Relaxed structures: Ag3Sn with Au on 9 of 18 Ag sites and Pb on 1 of 6 Sn sites

The cell and atoms relaxed within their starting symmetry. The learned potential PET-MAD chose the sites of any additives.

The crystal (Ag9Au9PbSn5), relaxed in r2SCAN:
24
Lattice="7.1846 -0.0084 0.1429 3.292 6.92 0.0595 0.7614 1.5692 9.2746" pbc="T T T"
Ag 4.673 5.046 0.39
Au 2.406 3.114 0.675
Sn 6.689 2.847 1.199
Ag 4.26 0.997 1.411
Ag 1.399 0.65 1.841
Sn 9.463 5.703 2.146
Au 6.602 5.411 2.655
Ag 4.293 3.512 2.866
Ag 8.524 3.203 3.537
Au 6.225 1.379 3.762
Sn 3.313 0.981 4.277
Au 4.201 6.112 4.281
Ag 8.576 5.758 5.02
Sn 6.109 4.058 5.266
Au 3.218 3.581 5.576
Ag 0.951 1.788 5.868
Au 5.331 1.599 6.6
Au 6.466 6.535 6.891
Pb 3.425 6.16 7.249
Au 8.206 4.32 7.578
Sn 2.967 2.278 8.205
Ag 5.433 4.039 8.231
Au 7.297 1.865 8.942
Ag 8.247 6.99 9.14
